Relaxed structures from a DFT study of the reaction Al (adatom) + Si (top layer) → Al (top layer) + Si (adatom) (an adatom's exchange into the top layer) on clean Si0.75Ge0.25(001)-2×1, strained to the lattice of Si (−1.0%)

They can include metastable forms and reference structures, such as a clean host or a free molecule. Learned potentials proposed many of the starting structures, and made any amorphous part.

A slab (AlGe27H32Si85, net moment 1 μB), relaxed in r2SCAN+rVV10 with the first 64 atoms held:
145
Lattice="15.3748 0 0 0 15.3748 0 0 0 22.5" pbc="T T F"
H 1.922 0.796 6.033
H 5.766 0.796 6.033
H 9.609 0.796 6.033
H 13.453 0.758 6
H 1.922 3.047 6.033
H 5.766 3.047 6.033
H 9.609 3.047 6.033
H 13.453 3.085 6
H 1.922 4.64 6.033
H 5.766 4.64 6.033
H 9.609 4.602 6
H 13.453 4.602 6
H 1.922 6.891 6.033
H 5.766 6.891 6.033
H 9.609 6.929 6
H 13.453 6.929 6
H 1.922 8.446 6
H 5.766 8.483 6.033
H 9.609 8.483 6.033
H 13.453 8.483 6.033
H 5.766 10.735 6.033
H 9.609 10.735 6.033
H 13.453 10.735 6.033
H 1.922 10.773 6
H 1.922 12.327 6.033
H 5.766 12.327 6.033
H 9.609 12.327 6.033
H 13.453 12.327 6.033
H 1.922 14.579 6.033
H 5.766 14.579 6.033
H 9.609 14.579 6.033
H 13.453 14.579 6.033
Si 1.922 1.922 7.009
Si 5.766 1.922 7.009
Si 9.609 1.922 7.009
Ge 13.453 1.922 7.009
Si 1.922 5.766 7.009
Si 5.766 5.766 7.009
Ge 9.609 5.766 7.009
Ge 13.453 5.766 7.009
Ge 1.922 9.609 7.009
Si 5.766 9.609 7.009
Si 9.609 9.609 7.009
Si 13.453 9.609 7.009
Si 1.922 13.453 7.009
Si 5.766 13.453 7.009
Si 9.609 13.453 7.009
Si 13.453 13.453 7.009
Si 0 1.922 8.391
Ge 3.844 1.922 8.391
Si 7.687 1.922 8.391
Si 11.531 1.922 8.391
Ge 0 5.766 8.391
Si 3.844 5.766 8.391
Si 7.687 5.766 8.391
Si 11.531 5.766 8.391
Si 0 9.609 8.391
Si 3.844 9.609 8.391
Si 7.687 9.609 8.391
Si 11.531 9.609 8.391
Ge 0 13.453 8.391
Ge 3.844 13.453 8.391
Si 7.687 13.453 8.391
Si 11.531 13.453 8.391
Si 7.616 3.843 9.731
Si 11.561 3.842 9.733
Si 7.655 11.533 9.734
Si 11.529 11.532 9.726
Ge 11.557 0.004 9.785
Si 15.371 0.029 9.769
Si 15.33 3.819 9.776
Si 3.852 3.868 9.773
Si 0.022 7.713 9.756
Si 3.885 7.698 9.771
Ge 7.656 7.689 9.808
Ge 11.545 7.683 9.775
Si 3.868 11.505 9.766
Si 15.366 11.498 9.766
Si 7.658 15.372 9.778
Ge 3.911 15.366 9.858
Ge 9.581 3.838 11.044
Si 9.588 11.525 11.013
Si 1.9 3.825 11.06
Si 1.944 7.711 11.07
Si 9.618 7.691 11.14
Si 1.935 11.52 11.055
Si 1.909 15.359 11.101
Si 9.585 15.363 11.097
Si 13.495 0.043 11.193
Si 5.746 3.833 11.186
Si 13.425 3.806 11.192
Ge 13.509 7.679 11.214
Ge 13.434 11.538 11.192
Ge 5.771 11.579 11.244
Si 5.741 7.732 11.262
Si 5.831 15.325 11.312
Si 1.915 1.913 12.413
Si 9.595 1.909 12.425
Si 1.873 5.771 12.377
Si 9.623 5.756 12.44
Si 1.932 9.613 12.447
Si 9.627 9.647 12.398
Si 1.975 13.423 12.399
Si 9.586 13.415 12.372
Si 13.409 1.922 12.619
Ge 5.799 5.76 12.628
Si 13.418 9.602 12.616
Si 13.476 13.519 12.551
Ge 5.744 1.933 12.677
Ge 13.454 5.705 12.667
Ge 5.808 9.646 12.759
Si 5.772 13.445 12.783
Si 0.031 9.685 13.842
Si 0.072 13.404 13.807
Ge 11.463 13.533 13.842
Si 11.43 1.831 13.913
Si 0.112 5.654 13.939
Si 3.754 5.756 13.881
Si 11.436 9.548 13.871
Si 3.701 1.823 13.97
Ge 0.038 2.005 13.959
Ge 7.789 2.031 14.049
Si 11.438 5.856 13.957
Si 3.727 9.839 14.038
Si 7.906 9.807 14.029
Si 7.862 13.283 13.996
Si 3.68 13.428 14.006
Ge 7.816 5.682 14.051
Si 2.916 7.775 14.64
Si 2.753 3.816 14.678
Si 10.588 3.843 14.736
Si 8.759 7.757 14.694
Si 8.735 15.333 14.673
Si 1.011 15.351 14.695
Si 0.628 7.703 14.936
Si 10.982 11.517 15.11
Si 0.419 11.559 15.227
Si 10.991 7.729 15.343
Si 10.963 -0.002 15.358
Si 0.56 3.87 15.439
Ge 3.276 15.34 15.516
Ge 3.095 11.626 15.647
Si 8.475 11.558 15.598
Ge 8.333 3.845 15.7
Al 13.343 11.533 15.789

A slab (AlGe27H32Si85, net moment 1 μB), relaxed in r2SCAN+rVV10 with the first 64 atoms held:
145
Lattice="15.3748 0 0 0 15.3748 0 0 0 22.5" pbc="T T F"
H 1.922 0.796 6.033
H 5.766 0.796 6.033
H 9.609 0.796 6.033
H 13.453 0.758 6
H 1.922 3.047 6.033
H 5.766 3.047 6.033
H 9.609 3.047 6.033
H 13.453 3.085 6
H 1.922 4.64 6.033
H 5.766 4.64 6.033
H 9.609 4.602 6
H 13.453 4.602 6
H 1.922 6.891 6.033
H 5.766 6.891 6.033
H 9.609 6.929 6
H 13.453 6.929 6
H 1.922 8.446 6
H 5.766 8.483 6.033
H 9.609 8.483 6.033
H 13.453 8.483 6.033
H 5.766 10.735 6.033
H 9.609 10.735 6.033
H 13.453 10.735 6.033
H 1.922 10.773 6
H 1.922 12.327 6.033
H 5.766 12.327 6.033
H 9.609 12.327 6.033
H 13.453 12.327 6.033
H 1.922 14.579 6.033
H 5.766 14.579 6.033
H 9.609 14.579 6.033
H 13.453 14.579 6.033
Si 1.922 1.922 7.009
Si 5.766 1.922 7.009
Si 9.609 1.922 7.009
Ge 13.453 1.922 7.009
Si 1.922 5.766 7.009
Si 5.766 5.766 7.009
Ge 9.609 5.766 7.009
Ge 13.453 5.766 7.009
Ge 1.922 9.609 7.009
Si 5.766 9.609 7.009
Si 9.609 9.609 7.009
Si 13.453 9.609 7.009
Si 1.922 13.453 7.009
Si 5.766 13.453 7.009
Si 9.609 13.453 7.009
Si 13.453 13.453 7.009
Si 0 1.922 8.391
Ge 3.844 1.922 8.391
Si 7.687 1.922 8.391
Si 11.531 1.922 8.391
Ge 0 5.766 8.391
Si 3.844 5.766 8.391
Si 7.687 5.766 8.391
Si 11.531 5.766 8.391
Si 0 9.609 8.391
Si 3.844 9.609 8.391
Si 7.687 9.609 8.391
Si 11.531 9.609 8.391
Ge 0 13.453 8.391
Ge 3.844 13.453 8.391
Si 7.687 13.453 8.391
Si 11.531 13.453 8.391
Si 7.621 3.851 9.744
Si 11.583 3.853 9.738
Si 7.686 11.53 9.738
Si 11.566 11.53 9.737
Si 7.628 0.006 9.778
Si 15.349 0.02 9.77
Si 15.366 3.816 9.763
Si 3.885 3.864 9.765
Si 0.005 7.718 9.757
Si 3.861 7.685 9.76
Ge 7.63 7.678 9.812
Ge 11.529 7.688 9.774
Si 0.01 11.506 9.756
Si 3.873 11.512 9.754
Ge 11.535 15.369 9.791
Ge 3.874 15.373 9.863
Si 1.944 3.836 11.036
Si 1.946 11.522 11.044
Si 9.628 11.544 11.028
Si 1.872 0.004 11.119
Si 9.548 0.019 11.095
Ge 9.599 3.859 11.051
Si 1.926 7.684 11.065
Si 9.595 7.679 11.134
Si 5.758 3.828 11.215
Si 13.47 3.804 11.17
Ge 13.484 7.748 11.215
Ge 13.481 11.537 11.214
Ge 5.785 11.572 11.216
Si 13.471 15.351 11.199
Si 5.793 0.012 11.314
Si 5.702 7.652 11.257
Si 1.916 1.948 12.402
Si 9.562 1.936 12.424
Si 1.909 5.745 12.373
Si 1.922 9.615 12.388
Si 9.666 9.633 12.389
Si 1.929 13.424 12.404
Si 9.6 13.446 12.385
Si 9.618 5.784 12.494
Si 13.437 1.883 12.552
Ge 13.505 5.748 12.593
Si 13.509 13.474 12.63
Ge 5.688 5.714 12.714
Ge 5.697 9.595 12.664
Si 13.47 9.645 12.689
Si 5.778 13.473 12.709
Ge 5.753 1.967 12.763
Si 11.466 1.966 13.816
Ge 0.053 1.86 13.884
Si 11.506 5.688 13.878
Si 0.139 5.831 13.881
Si 0.106 9.526 13.919
Si 7.771 9.619 13.884
Si 11.458 9.709 13.925
Si 3.74 13.336 13.936
Ge 11.481 13.356 13.924
Si 0.103 13.549 13.937
Si 3.646 2.13 14.01
Si 3.619 5.596 14.009
Si 3.676 9.708 13.982
Si 7.814 13.535 13.96
Ge 7.872 1.978 14.103
Ge 7.767 5.518 14.102
Ge 2.829 0.019 14.727
Si 10.53 0.005 14.678
Si 8.632 7.623 14.657
Si 2.789 7.667 14.665
Si 0.977 11.54 14.7
Si 8.781 11.55 14.673
Si 10.925 7.681 14.957
Si 0.593 3.877 15.133
Si 11.159 3.805 15.253
Si 0.564 7.672 15.33
Si 10.989 11.502 15.424
Si 8.339 15.345 15.402
Si 0.529 15.372 15.398
Si 3.079 3.859 15.598
Ge 3.259 11.543 15.557
Ge 8.514 3.767 15.795
Al 13.615 3.855 15.804

A slab (AlGe27H32Si85, net moment 1 μB), relaxed in r2SCAN+rVV10 with the first 64 atoms held:
145
Lattice="15.3748 0 0 0 15.3748 0 0 0 22.5" pbc="T T F"
H 1.922 0.796 6.033
H 5.766 0.796 6.033
H 9.609 0.796 6.033
H 13.453 0.758 6
H 1.922 3.047 6.033
H 5.766 3.047 6.033
H 9.609 3.047 6.033
H 13.453 3.085 6
H 1.922 4.64 6.033
H 5.766 4.64 6.033
H 9.609 4.602 6
H 13.453 4.602 6
H 1.922 6.891 6.033
H 5.766 6.891 6.033
H 9.609 6.929 6
H 13.453 6.929 6
H 1.922 8.446 6
H 5.766 8.483 6.033
H 9.609 8.483 6.033
H 13.453 8.483 6.033
H 5.766 10.735 6.033
H 9.609 10.735 6.033
H 13.453 10.735 6.033
H 1.922 10.773 6
H 1.922 12.327 6.033
H 5.766 12.327 6.033
H 9.609 12.327 6.033
H 13.453 12.327 6.033
H 1.922 14.579 6.033
H 5.766 14.579 6.033
H 9.609 14.579 6.033
H 13.453 14.579 6.033
Si 1.922 1.922 7.009
Si 5.766 1.922 7.009
Si 9.609 1.922 7.009
Ge 13.453 1.922 7.009
Si 1.922 5.766 7.009
Si 5.766 5.766 7.009
Ge 9.609 5.766 7.009
Ge 13.453 5.766 7.009
Ge 1.922 9.609 7.009
Si 5.766 9.609 7.009
Si 9.609 9.609 7.009
Si 13.453 9.609 7.009
Si 1.922 13.453 7.009
Si 5.766 13.453 7.009
Si 9.609 13.453 7.009
Si 13.453 13.453 7.009
Si 0 1.922 8.391
Ge 3.844 1.922 8.391
Si 7.687 1.922 8.391
Si 11.531 1.922 8.391
Ge 0 5.766 8.391
Si 3.844 5.766 8.391
Si 7.687 5.766 8.391
Si 11.531 5.766 8.391
Si 0 9.609 8.391
Si 3.844 9.609 8.391
Si 7.687 9.609 8.391
Si 11.531 9.609 8.391
Ge 0 13.453 8.391
Ge 3.844 13.453 8.391
Si 7.687 13.453 8.391
Si 11.531 13.453 8.391
Si 11.593 3.842 9.732
Si 7.633 3.852 9.732
Si 7.702 11.533 9.742
Si 11.569 11.533 9.743
Ge 11.541 -0.001 9.795
Si 15.326 0.02 9.772
Si 15.365 3.821 9.769
Si 3.883 3.87 9.766
Si 3.865 7.689 9.758
Ge 7.637 7.681 9.808
Ge 11.523 7.688 9.788
Si 15.358 7.715 9.767
Si 0.005 11.507 9.766
Si 3.883 11.506 9.758
Ge 3.856 15.37 9.848
Si 7.628 15.37 9.754
Si 1.941 3.842 11.046
Ge 9.614 3.867 11.03
Si 1.918 7.696 11.046
Si 1.952 11.518 11.044
Si 9.641 11.541 11.045
Si 1.853 15.369 11.103
Si 9.541 15.373 11.071
Si 13.465 0 11.237
Si 13.474 3.825 11.185
Si 5.769 3.859 11.193
Si 5.711 7.668 11.245
Si 9.588 7.681 11.152
Ge 5.802 11.535 11.216
Ge 13.477 11.536 11.238
Ge 13.467 7.724 11.26
Si 5.787 15.355 11.259
Si 1.897 1.933 12.397
Si 9.487 1.921 12.363
Si 1.923 5.768 12.373
Si 1.93 9.612 12.393
Si 9.636 9.642 12.415
Si 1.928 13.425 12.4
Si 9.634 13.461 12.388
Si 9.609 5.752 12.468
Ge 5.727 1.938 12.649
Si 13.44 1.932 12.589
Ge 5.774 5.747 12.7
Ge 13.489 5.725 12.681
Ge 5.771 9.578 12.705
Si 13.454 9.634 12.722
Si 5.771 13.457 12.663
Si 13.502 13.483 12.66
Si 11.369 1.957 13.708
Si 3.69 2.076 13.93
Si 3.703 5.652 13.938
Si 0.154 5.884 13.944
Si 0.114 9.518 13.932
Si 3.756 13.319 13.917
Si 0.113 13.544 13.943
Si 7.799 13.458 13.895
Ge 0.043 1.833 13.975
Ge 7.755 2.058 14.013
Si 11.458 5.723 13.975
Si 7.835 9.5 13.973
Si 3.714 9.703 13.962
Si 11.432 9.735 13.962
Ge 11.468 13.374 13.959
Ge 7.849 5.695 14.065
Si 1.017 3.867 14.714
Si 2.827 7.681 14.678
Si 10.532 7.725 14.731
Si 0.991 11.533 14.696
Si 8.747 11.496 14.698
Ge 2.867 15.37 14.731
Si 8.421 0.019 15.048
Si 10.807 0.056 15.023
Si 10.693 3.796 15.062
Si 3.234 3.858 15.427
Si 0.61 7.705 15.401
Si 8.334 7.684 15.385
Ge 3.277 11.531 15.542
Si 10.956 11.523 15.465
Si 0.569 15.334 15.452
Ge 8.228 3.818 15.713
Al 11.459 1.946 16.458

A slab (AlGe27H32Si85, net moment 1 μB), relaxed in r2SCAN+rVV10 with the first 64 atoms held:
145
Lattice="15.3748 0 0 0 15.3748 0 0 0 22.5" pbc="T T F"
H 1.922 0.796 6.033
H 5.766 0.796 6.033
H 9.609 0.796 6.033
H 13.453 0.758 6
H 1.922 3.047 6.033
H 5.766 3.047 6.033
H 9.609 3.047 6.033
H 13.453 3.085 6
H 1.922 4.64 6.033
H 5.766 4.64 6.033
H 9.609 4.602 6
H 13.453 4.602 6
H 1.922 6.891 6.033
H 5.766 6.891 6.033
H 9.609 6.929 6
H 13.453 6.929 6
H 1.922 8.446 6
H 5.766 8.483 6.033
H 9.609 8.483 6.033
H 13.453 8.483 6.033
H 5.766 10.735 6.033
H 9.609 10.735 6.033
H 13.453 10.735 6.033
H 1.922 10.773 6
H 1.922 12.327 6.033
H 5.766 12.327 6.033
H 9.609 12.327 6.033
H 13.453 12.327 6.033
H 1.922 14.579 6.033
H 5.766 14.579 6.033
H 9.609 14.579 6.033
H 13.453 14.579 6.033
Si 1.922 1.922 7.009
Si 5.766 1.922 7.009
Si 9.609 1.922 7.009
Ge 13.453 1.922 7.009
Si 1.922 5.766 7.009
Si 5.766 5.766 7.009
Ge 9.609 5.766 7.009
Ge 13.453 5.766 7.009
Ge 1.922 9.609 7.009
Si 5.766 9.609 7.009
Si 9.609 9.609 7.009
Si 13.453 9.609 7.009
Si 1.922 13.453 7.009
Si 5.766 13.453 7.009
Si 9.609 13.453 7.009
Si 13.453 13.453 7.009
Si 0 1.922 8.391
Ge 3.844 1.922 8.391
Si 7.687 1.922 8.391
Si 11.531 1.922 8.391
Ge 0 5.766 8.391
Si 3.844 5.766 8.391
Si 7.687 5.766 8.391
Si 11.531 5.766 8.391
Si 0 9.609 8.391
Si 3.844 9.609 8.391
Si 7.687 9.609 8.391
Si 11.531 9.609 8.391
Ge 0 13.453 8.391
Ge 3.844 13.453 8.391
Si 7.687 13.453 8.391
Si 11.531 13.453 8.391
Si 7.632 3.841 9.731
Si 11.593 3.845 9.732
Si 7.705 11.525 9.743
Si 11.567 11.528 9.744
Si 7.65 0.006 9.775
Ge 11.546 0 9.801
Si 15.328 0.025 9.781
Si 15.365 3.813 9.769
Si 3.883 3.865 9.766
Si 3.849 7.691 9.75
Ge 7.615 7.691 9.786
Ge 11.519 7.688 9.782
Si 15.355 7.719 9.759
Si 0.005 11.504 9.766
Si 3.883 11.509 9.758
Ge 3.874 15.372 9.855
Si 1.941 3.837 11.046
Ge 9.613 3.827 11.027
Si 1.907 7.698 11.046
Si 1.952 11.522 11.043
Si 9.567 0.011 11.111
Si 9.562 7.697 11.111
Si 9.641 11.515 11.052
Si 1.864 15.371 11.102
Si 5.768 3.838 11.193
Si 13.473 3.8 11.185
Si 5.695 7.682 11.223
Ge 13.47 7.731 11.246
Ge 13.476 11.532 11.239
Ge 5.803 11.561 11.216
Si 13.462 0.006 11.253
Si 5.804 15.369 11.281
Si 1.925 1.931 12.401
Si 9.59 1.932 12.449
Si 1.895 5.766 12.367
Si 9.495 5.762 12.372
Si 1.923 9.614 12.391
Si 9.66 9.61 12.427
Si 1.935 13.427 12.402
Si 9.61 13.433 12.385
Si 13.439 1.927 12.637
Ge 13.489 5.719 12.634
Ge 5.79 1.947 12.697
Ge 5.715 5.755 12.651
Ge 5.741 9.591 12.676
Si 13.451 9.63 12.727
Si 5.801 13.47 12.69
Si 13.502 13.479 12.657
Si 11.364 5.745 13.729
Si 11.456 1.981 13.937
Si 3.721 2.078 13.937
Si 3.675 5.653 13.929
Si 0.129 5.873 13.943
Si 0.109 9.521 13.931
Si 7.805 9.571 13.925
Si 3.767 13.325 13.913
Ge 11.469 13.349 13.948
Si 0.116 13.545 13.943
Si 7.825 13.536 13.948
Ge 0.069 1.822 13.973
Ge 7.755 5.626 14.012
Si 3.703 9.71 13.963
Si 11.436 9.694 13.985
Ge 7.849 1.989 14.066
Ge 2.88 -0.001 14.73
Si 1.017 3.862 14.713
Si 2.817 7.685 14.673
Si 0.993 11.534 14.695
Si 8.737 11.539 14.702
Si 10.506 15.373 14.719
Si 10.826 7.657 15.026
Si 10.687 3.898 15.063
Si 8.44 7.648 15.073
Si 3.234 3.862 15.426
Si 0.595 7.701 15.394
Si 8.306 15.362 15.379
Ge 3.28 11.541 15.542
Si 10.949 11.505 15.457
Si 0.587 15.329 15.457
Ge 8.225 3.858 15.714
Al 11.481 5.75 16.454

A slab (AlGe27H32Si85, net moment 1 μB), relaxed in r2SCAN+rVV10 with the first 64 atoms held:
145
Lattice="15.3748 0 0 0 15.3748 0 0 0 22.5" pbc="T T F"
H 1.922 0.796 6.033
H 5.766 0.796 6.033
H 9.609 0.796 6.033
H 13.453 0.758 6
H 1.922 3.047 6.033
H 5.766 3.047 6.033
H 9.609 3.047 6.033
H 13.453 3.085 6
H 1.922 4.64 6.033
H 5.766 4.64 6.033
H 9.609 4.602 6
H 13.453 4.602 6
H 1.922 6.891 6.033
H 5.766 6.891 6.033
H 9.609 6.929 6
H 13.453 6.929 6
H 1.922 8.446 6
H 5.766 8.483 6.033
H 9.609 8.483 6.033
H 13.453 8.483 6.033
H 5.766 10.735 6.033
H 9.609 10.735 6.033
H 13.453 10.735 6.033
H 1.922 10.773 6
H 1.922 12.327 6.033
H 5.766 12.327 6.033
H 9.609 12.327 6.033
H 13.453 12.327 6.033
H 1.922 14.579 6.033
H 5.766 14.579 6.033
H 9.609 14.579 6.033
H 13.453 14.579 6.033
Si 1.922 1.922 7.009
Si 5.766 1.922 7.009
Si 9.609 1.922 7.009
Ge 13.453 1.922 7.009
Si 1.922 5.766 7.009
Si 5.766 5.766 7.009
Ge 9.609 5.766 7.009
Ge 13.453 5.766 7.009
Ge 1.922 9.609 7.009
Si 5.766 9.609 7.009
Si 9.609 9.609 7.009
Si 13.453 9.609 7.009
Si 1.922 13.453 7.009
Si 5.766 13.453 7.009
Si 9.609 13.453 7.009
Si 13.453 13.453 7.009
Si 0 1.922 8.391
Ge 3.844 1.922 8.391
Si 7.687 1.922 8.391
Si 11.531 1.922 8.391
Ge 0 5.766 8.391
Si 3.844 5.766 8.391
Si 7.687 5.766 8.391
Si 11.531 5.766 8.391
Si 0 9.609 8.391
Si 3.844 9.609 8.391
Si 7.687 9.609 8.391
Si 11.531 9.609 8.391
Ge 0 13.453 8.391
Ge 3.844 13.453 8.391
Si 7.687 13.453 8.391
Si 11.531 13.453 8.391
Si 7.606 3.845 9.736
Si 11.561 3.84 9.734
Si 3.9 7.696 9.746
Si 7.647 11.528 9.741
Si 11.536 11.529 9.744
Si 7.665 0.001 9.76
Ge 11.579 0 9.794
Si 15.354 0.026 9.775
Si 15.339 3.817 9.777
Si 3.861 3.861 9.761
Si 0.026 7.717 9.76
Ge 7.673 7.685 9.797
Ge 11.571 7.691 9.775
Si 3.833 11.506 9.773
Si 15.351 11.503 9.774
Ge 3.888 0.001 9.852
Si 1.92 3.835 11.045
Ge 9.576 3.84 11.043
Si 1.968 7.72 11.037
Si 9.586 11.521 11.023
Si 1.886 0.02 11.105
Si 9.641 7.681 11.122
Si 1.899 11.52 11.083
Si 9.592 15.372 11.077
Si 13.504 0.001 11.248
Si 5.737 3.845 11.195
Si 13.429 3.803 11.189
Si 5.757 7.693 11.223
Ge 13.52 7.734 11.244
Ge 5.741 11.545 11.234
Ge 13.435 11.525 11.242
Si 5.83 15.351 11.263
Si 2.032 5.776 12.311
Si 9.585 1.905 12.42
Si 1.925 1.95 12.42
Si 9.633 5.758 12.442
Si 1.909 9.602 12.433
Si 9.621 9.628 12.401
Si 9.584 13.432 12.362
Si 1.916 13.462 12.403
Si 13.39 1.919 12.626
Ge 13.444 5.729 12.636
Ge 5.744 5.766 12.648
Ge 5.722 1.929 12.66
Ge 5.758 9.578 12.716
Si 13.468 9.622 12.734
Si 5.78 13.466 12.691
Si 13.499 13.475 12.655
Si 0.196 5.776 13.724
Si 11.409 1.827 13.919
Si 3.717 5.872 13.926
Si 11.436 9.498 13.947
Si 0.106 13.323 13.946
Si 7.809 13.33 13.928
Si 3.74 13.564 13.912
Ge 11.45 13.553 13.924
Si 3.685 1.847 13.95
Ge 0.024 1.947 13.96
Ge 7.759 2.045 14.028
Ge 7.79 5.679 14.021
Si 11.445 5.859 13.972
Si 3.701 9.413 13.986
Si 0.119 9.693 13.976
Si 7.834 9.735 13.964
Si 10.577 3.846 14.726
Si 8.73 7.728 14.712
Ge 2.87 11.5 14.736
Si 10.529 11.506 14.696
Si 1.034 15.306 14.729
Si 8.691 15.357 14.673
Si 3.182 3.874 15.003
Si 0.879 7.681 14.958
Si 0.804 3.925 15.085
Si 10.909 0.026 15.412
Si 10.959 7.691 15.416
Si 0.577 11.523 15.427
Si 8.309 11.546 15.431
Si 3.268 7.613 15.479
Ge 3.31 15.369 15.519
Ge 8.32 3.855 15.679
Al 0.203 5.87 16.482

A slab (AlGe27H32Si85, net moment 1 μB), relaxed in r2SCAN+rVV10 with the first 64 atoms held:
145
Lattice="15.3748 0 0 0 15.3748 0 0 0 22.5" pbc="T T F"
H 1.922 0.796 6.033
H 5.766 0.796 6.033
H 9.609 0.796 6.033
H 13.453 0.758 6
H 1.922 3.047 6.033
H 5.766 3.047 6.033
H 9.609 3.047 6.033
H 13.453 3.085 6
H 1.922 4.64 6.033
H 5.766 4.64 6.033
H 9.609 4.602 6
H 13.453 4.602 6
H 1.922 6.891 6.033
H 5.766 6.891 6.033
H 9.609 6.929 6
H 13.453 6.929 6
H 1.922 8.446 6
H 5.766 8.483 6.033
H 9.609 8.483 6.033
H 13.453 8.483 6.033
H 5.766 10.735 6.033
H 9.609 10.735 6.033
H 13.453 10.735 6.033
H 1.922 10.773 6
H 1.922 12.327 6.033
H 5.766 12.327 6.033
H 9.609 12.327 6.033
H 13.453 12.327 6.033
H 1.922 14.579 6.033
H 5.766 14.579 6.033
H 9.609 14.579 6.033
H 13.453 14.579 6.033
Si 1.922 1.922 7.009
Si 5.766 1.922 7.009
Si 9.609 1.922 7.009
Ge 13.453 1.922 7.009
Si 1.922 5.766 7.009
Si 5.766 5.766 7.009
Ge 9.609 5.766 7.009
Ge 13.453 5.766 7.009
Ge 1.922 9.609 7.009
Si 5.766 9.609 7.009
Si 9.609 9.609 7.009
Si 13.453 9.609 7.009
Si 1.922 13.453 7.009
Si 5.766 13.453 7.009
Si 9.609 13.453 7.009
Si 13.453 13.453 7.009
Si 0 1.922 8.391
Ge 3.844 1.922 8.391
Si 7.687 1.922 8.391
Si 11.531 1.922 8.391
Ge 0 5.766 8.391
Si 3.844 5.766 8.391
Si 7.687 5.766 8.391
Si 11.531 5.766 8.391
Si 0 9.609 8.391
Si 3.844 9.609 8.391
Si 7.687 9.609 8.391
Si 11.531 9.609 8.391
Ge 0 13.453 8.391
Ge 3.844 13.453 8.391
Si 7.687 13.453 8.391
Si 11.531 13.453 8.391
Si 7.606 3.85 9.744
Si 11.553 3.846 9.745
Si 3.891 7.687 9.742
Si 7.669 11.528 9.741
Si 11.552 11.536 9.73
Si 7.67 0 9.761
Si 15.348 0.026 9.775
Si 15.318 3.818 9.777
Si 3.843 3.869 9.778
Si 0.025 7.713 9.763
Ge 7.677 7.68 9.794
Ge 11.586 7.682 9.78
Si 3.84 11.511 9.76
Si 15.349 11.508 9.765
Ge 3.897 15.373 9.839
Ge 11.569 15.371 9.805
Si 1.966 7.694 11.044
Si 9.617 11.523 11.016
Si 1.899 0.012 11.079
Si 1.885 3.84 11.057
Ge 9.569 3.847 11.066
Si 9.646 7.655 11.114
Si 1.905 11.531 11.056
Si 9.58 15.361 11.103
Si 13.418 3.817 11.208
Si 5.732 3.858 11.204
Si 5.747 7.671 11.204
Ge 13.439 11.532 11.233
Ge 5.752 11.56 11.212
Si 13.498 0.01 11.256
Ge 13.536 7.71 11.265
Si 5.832 15.366 11.254
Si 9.748 9.615 12.336
Si 1.903 1.925 12.402
Si 9.585 1.904 12.433
Si 1.908 5.77 12.38
Si 1.933 9.611 12.392
Si 9.602 13.408 12.387
Si 1.913 13.462 12.388
Si 9.616 5.764 12.477
Si 13.402 1.927 12.636
Ge 5.729 1.939 12.66
Ge 13.457 5.724 12.697
Ge 5.743 5.774 12.682
Ge 5.748 9.577 12.653
Si 13.473 9.626 12.709
Si 5.754 13.478 12.673
Si 13.49 13.478 12.654
Si 7.894 9.616 13.734
Si 3.69 1.83 13.944
Si 11.411 1.861 13.921
Si 3.693 5.876 13.941
Si 11.461 9.493 13.934
Si 0.124 9.728 13.939
Si 0.105 13.339 13.93
Si 7.775 13.428 13.917
Ge 11.44 13.528 13.928
Si 3.731 13.605 13.909
Ge 0.038 2.029 13.968
Ge 7.76 2.076 14.041
Si 0.138 5.657 13.958
Si 11.431 5.897 14.001
Si 3.719 9.457 13.956
Ge 7.803 5.719 14.055
Si 8.726 0.038 14.704
Si 2.822 3.855 14.678
Si 10.57 3.883 14.732
Si 0.996 7.697 14.684
Ge 2.876 11.539 14.73
Si 0.973 15.355 14.702
Si 8.636 7.76 15.005
Si 10.876 11.475 15.033
Si 8.483 11.496 15.052
Si 10.939 0.035 15.383
Si 3.213 7.669 15.424
Si 0.581 11.537 15.423
Ge 3.261 0.011 15.54
Si 0.623 3.875 15.455
Si 11.031 7.737 15.474
Ge 8.318 3.877 15.689
Al 7.933 9.586 16.501
